Relaxed crystal structures

NiF2 (R-3m), relaxed in r2SCAN+U:
{"group": "R-3m", "cell": {"a": 3.079, "c": 12.819}, "sites": [["Ni", "3a", 0, 0, 0], ["F", "6c", 0, 0, 0.2582]]}

MgF2 (Fm-3m), relaxed in r2SCAN+U:
{"group": "Fm-3m", "cell": {"a": 4.923}, "sites": [["Mg", "4a", 0, 0, 0], ["F", "8c", 0.25, 0.25, 0.25]]}

NiF (Cmmm), relaxed in r2SCAN+U:
{"group": "Cmmm", "cell": {"a": 2.758, "b": 5.172, "c": 3.125}, "sites": [["Ni", "2a", 0, 0, 0], ["F", "2c", 0.5, 0, 0.5]]}
